Relaxed structures: R-3 ZnGeO3(0001) on Fm-3m GeTe(111)

3 cells of ZnGeO3(0001) on 4 of GeTe(111), with [01-10] along [01-1]; the film is strained by −2.2% and −2.2% in the plane and +1.8% along its normal. The learned potential PET-MAD placed the film on the substrate, for up to three pairs of terminations. DFT then relaxed up to 6 Å on each side of the interface, with the rest of the substrate held and the rest of the film rigid, and the same atoms of each slab alone.

The interface (52 Ge, 72 O, 28 Te and 24 Zn atoms), relaxed in r2SCAN+rVV10:
176
Lattice="4.2036 7.2808 0 -8.4071 0 0 0 0 56" pbc="T T F"
Ge -2.088 6.057 6.813
Ge 2.116 6.057 6.813
Te -6.301 1.146 8.203
Te -2.098 1.146 8.203
Te -4.189 4.823 8.184
Te 0.015 4.823 8.184
Ge -4.196 0.042 9.737
Ge 0.008 0.042 9.737
Ge -2.097 3.708 10.255
Ge 2.106 3.708 10.255
Te -4.2 2.41 11.72
Te 0.004 2.41 11.72
Te -2.101 6.015 11.805
Te 2.103 6.015 11.805
Ge -6.305 1.214 13.487
Ge -2.102 1.214 13.487
Ge -4.204 4.854 13.487
Ge 0 4.854 13.487
Te -4.204 0 15.203
Te 0 0 15.203
Te -2.102 3.64 15.203
Te 2.102 3.64 15.203
Ge -4.204 2.427 16.919
Ge 0 2.427 16.919
Ge -2.102 6.067 16.919
Ge 2.102 6.067 16.919
Te -6.305 1.214 18.635
Te -2.102 1.214 18.635
Te -4.204 4.854 18.635
Te 0 4.854 18.635
Ge -4.204 0 20.351
Ge 0 0 20.351
Ge -2.102 3.64 20.351
Ge 2.102 3.64 20.351
Te -4.204 2.427 22.068
Te 0 2.427 22.068
Te -2.102 6.067 22.068
Te 2.102 6.067 22.068
Ge -6.305 1.214 23.784
Ge -2.102 1.214 23.784
Ge -4.204 4.854 23.784
Ge 0 4.854 23.784
Te -0.012 7.269 25.438
Te -0.045 0.037 25.546
Te -6.286 3.615 25.498
Te -2.11 3.648 25.465
Ge -2.056 6.059 26.91
Ge -4.326 2.487 27.227
Ge 2.234 6.106 27.242
Ge -0.128 2.191 27.57
Te -4.208 4.881 28.784
Te -6.327 1.177 28.89
Te -1.992 0.953 29.229
Te -0.18 4.916 29.246
Ge 2.108 3.65 29.871
Ge -2.368 3.32 31.135
Zn -1.021 0.625 31.71
Zn -0.832 5.772 31.742
Zn -5.339 3.239 31.997
O -5.248 0.188 32.582
O -6.845 2.285 32.644
O -3.657 2.437 32.608
O -1.146 2.564 32.586
O -2.477 4.723 32.633
O -3.687 7.188 32.596
O 0.516 4.792 32.707
O -5.256 5.014 32.695
O 1.659 7.167 32.674
Ge -3.838 0.778 33.58
Ge 0.361 3.23 33.615
Ge -3.843 5.676 33.595
Ge -6.656 0.791 33.702
Ge 1.773 5.656 33.799
Ge -2.439 3.233 33.934
O -5.195 1.467 34.698
O 0.453 1.72 34.743
O -2.588 6.502 34.72
O -2.636 1.651 34.791
O -0.982 3.85 34.813
O 1.583 4.073 34.809
O -3.713 4.181 34.797
O 3.226 6.286 34.816
O 0.492 6.605 34.8
Zn -1.035 0.787 35.611
Zn -5.264 3.213 35.615
Zn -1.034 5.679 35.608
Zn -3.849 0.792 36.48
Zn 0.359 3.223 36.49
Zn -3.859 5.654 36.488
O -8.114 0.156 37.315
O -1.165 2.278 37.313
O -6.478 2.384 37.316
O -3.91 2.583 37.315
O -5.368 4.705 37.313
O -2.275 4.811 37.316
O 0.294 5.01 37.315
O -1.165 7.132 37.313
O 1.929 7.238 37.316
Ge -6.653 0.797 38.246
Ge -2.449 3.224 38.246
Ge 1.754 5.651 38.246
Ge -1.049 0.797 38.526
Ge -5.252 3.224 38.526
Ge -1.049 5.651 38.526
O 0.413 1.437 39.457
O -5.429 1.639 39.457
O -2.333 1.744 39.459
O -3.79 3.864 39.457
O -1.225 4.066 39.457
O 1.871 4.171 39.459
O 0.413 6.291 39.457
O 2.978 6.492 39.457
O -2.333 6.598 39.459
Zn -3.851 0.797 40.295
Zn 0.352 3.225 40.295
Zn -3.851 5.651 40.295
Zn -6.654 0.797 41.154
Zn -2.45 3.224 41.154
Zn 1.753 5.651 41.154
O -2.509 0.156 41.992
O -3.967 2.278 41.991
O -0.874 2.384 41.993
O -6.712 2.583 41.992
O 0.237 4.705 41.991
O -5.077 4.811 41.993
O -2.509 5.01 41.992
O -3.967 7.132 41.991
O -0.874 7.238 41.993
Ge -1.048 0.797 42.923
Ge -5.252 3.224 42.923
Ge -1.048 5.651 42.923
Ge -3.851 0.797 43.204
Ge 0.353 3.224 43.204
Ge -3.851 5.651 43.204
O -2.389 1.437 44.134
O 0.176 1.639 44.135
O -5.135 1.744 44.136
O 1.814 3.864 44.134
O -4.028 4.066 44.135
O -0.932 4.171 44.136
O -2.389 6.291 44.134
O 0.176 6.492 44.135
O 3.272 6.598 44.136
Zn -6.654 0.798 44.984
Zn -2.45 3.225 44.984
Zn 1.754 5.652 44.984
Zn -1.046 0.796 45.806
Zn -5.25 3.223 45.806
Zn -1.046 5.65 45.806
O -5.294 0.137 46.685
O -6.76 2.299 46.684
O -3.695 2.375 46.684
O -1.09 2.564 46.685
O -2.556 4.725 46.684
O 0.508 4.802 46.684
O -5.294 4.991 46.685
O -3.695 7.229 46.684
O 1.647 7.152 46.684
Ge -3.848 0.794 47.691
Ge 0.355 3.221 47.691
Ge -3.848 5.648 47.691
Ge -6.652 0.794 47.845
Ge -2.448 3.221 47.845
Ge 1.756 5.647 47.845
O -5.224 1.392 48.829
O -2.642 1.685 48.828
O 0.524 1.731 48.829
O -1.02 3.819 48.829
O 1.562 4.112 48.828
O -3.68 4.158 48.829
O 3.183 6.246 48.829
O -2.642 6.538 48.828
O 0.524 6.585 48.829
Zn -1.045 0.794 49.162
Zn -5.249 3.221 49.162
Zn -1.045 5.647 49.162

The strained slab of R-3 ZnGeO3(0001) alone (24 Ge, 72 O and 24 Zn atoms), relaxed in r2SCAN+rVV10:
120
Lattice="4.2036 7.2808 0 -8.4071 0 0 0 0 30.24" pbc="T T F"
Zn -1.089 0.822 6.682
Zn -5.292 3.248 6.682
Zn -1.089 5.675 6.682
O -5.319 0.222 7.016
O -6.863 2.312 7.015
O -3.696 2.357 7.016
O -1.114 2.65 7.016
O -2.659 4.74 7.015
O 0.508 4.785 7.014
O -5.318 5.076 7.016
O -3.697 7.212 7.015
O 1.545 7.168 7.016
Ge -3.892 0.822 8
Ge 0.313 3.249 7.999
Ge -3.892 5.676 8
Ge -6.694 0.822 8.153
Ge -2.489 3.249 8.153
Ge 1.714 5.676 8.153
O -5.249 1.48 9.16
O -2.644 1.67 9.159
O 0.422 1.745 9.159
O -1.045 3.907 9.159
O 1.561 4.097 9.16
O -3.78 4.171 9.159
O 3.158 6.335 9.159
O -2.644 6.524 9.161
O 0.423 6.599 9.159
Zn -1.088 0.824 10.039
Zn -5.291 3.25 10.039
Zn -1.087 5.677 10.039
Zn -3.89 0.826 10.859
Zn 0.314 3.253 10.859
Zn -3.89 5.68 10.859
O -8.153 0.184 11.711
O -1.204 2.306 11.71
O -6.518 2.412 11.712
O -3.949 2.611 11.711
O -5.407 4.732 11.71
O -2.314 4.838 11.712
O 0.254 5.037 11.711
O -1.204 7.159 11.71
O 1.89 7.265 11.712
Ge -6.692 0.825 12.642
Ge -2.488 3.252 12.642
Ge 1.715 5.679 12.642
Ge -1.088 0.825 12.923
Ge -5.292 3.252 12.923
Ge -1.088 5.679 12.923
O 0.374 1.464 13.853
O -5.468 1.666 13.854
O -2.372 1.772 13.855
O -3.83 3.891 13.853
O -1.265 4.093 13.854
O 1.831 4.199 13.855
O 0.374 6.318 13.853
O 2.939 6.52 13.854
O -2.372 6.625 13.855
Zn -3.89 0.825 14.692
Zn 0.313 3.252 14.692
Zn -3.89 5.679 14.692
Zn -6.693 0.825 15.551
Zn -2.49 3.252 15.551
Zn 1.714 5.679 15.551
O -2.548 0.184 16.389
O -4.006 2.306 16.387
O -0.913 2.412 16.39
O -6.752 2.611 16.389
O 0.197 4.732 16.387
O -5.116 4.838 16.39
O -2.548 5.038 16.389
O -4.006 7.159 16.387
O -0.913 7.265 16.39
Ge -1.087 0.825 17.32
Ge -5.291 3.252 17.32
Ge -1.087 5.679 17.32
Ge -3.89 0.825 17.6
Ge 0.313 3.252 17.6
Ge -3.89 5.679 17.6
O -2.428 1.464 18.531
O 0.137 1.666 18.531
O -5.175 1.772 18.533
O 1.775 3.891 18.531
O -4.067 4.093 18.531
O -0.971 4.199 18.533
O -2.428 6.318 18.531
O 0.137 6.52 18.531
O 3.232 6.625 18.533
Zn -6.693 0.825 19.381
Zn -2.489 3.252 19.381
Zn 1.714 5.679 19.381
Zn -1.085 0.824 20.202
Zn -5.289 3.25 20.202
Zn -1.085 5.677 20.202
O -5.333 0.164 21.082
O -6.799 2.326 21.081
O -3.735 2.402 21.081
O -1.129 2.591 21.082
O -2.595 4.753 21.081
O 0.469 4.829 21.081
O -5.333 5.018 21.082
O 1.608 7.18 21.081
O -3.735 7.256 21.081
Ge -3.888 0.822 22.087
Ge 0.316 3.249 22.087
Ge -3.888 5.676 22.087
Ge -6.691 0.821 22.241
Ge -2.487 3.248 22.241
Ge 1.716 5.675 22.241
O -5.263 1.42 23.226
O -2.681 1.712 23.225
O 0.484 1.759 23.226
O -1.06 3.847 23.226
O 1.523 4.139 23.225
O -3.719 4.186 23.226
O 3.144 6.274 23.226
O -2.681 6.566 23.225
O 0.484 6.613 23.226
Zn -1.084 0.821 23.558
Zn -5.288 3.248 23.558
Zn -1.084 5.675 23.558
